Relaxed crystal structures

SrAlSn (P3m1), relaxed in r2SCAN:
{"group": "P3m1", "cell": {"a": 4.571, "c": 14.542}, "sites": [["Sr", "1a", 0, 0, 0], ["Sr", "1a", 0, 0, 0.3299], ["Sr", "1a", 0, 0, 0.6602], ["Al", "1b", "1/3", "2/3", 0.1987], ["Al", "1b", "1/3", "2/3", 0.4605], ["Al", "1c", "2/3", "1/3", 0.8521], ["Sn", "1c", "2/3", "1/3", 0.1524], ["Sn", "1c", "2/3", "1/3", 0.5068], ["Sn", "1b", "1/3", "2/3", 0.8157]]}

SrGaSn (P-6m2), relaxed in r2SCAN:
{"group": "P-6m2", "cell": {"a": 4.516, "c": 9.756}, "sites": [["Sr", "1a", 0, 0, 0], ["Sr", "1b", 0, 0, 0.5], ["Ga", "2h", "1/3", "2/3", 0.3072], ["Sn", "2i", "2/3", "1/3", 0.2293]]}
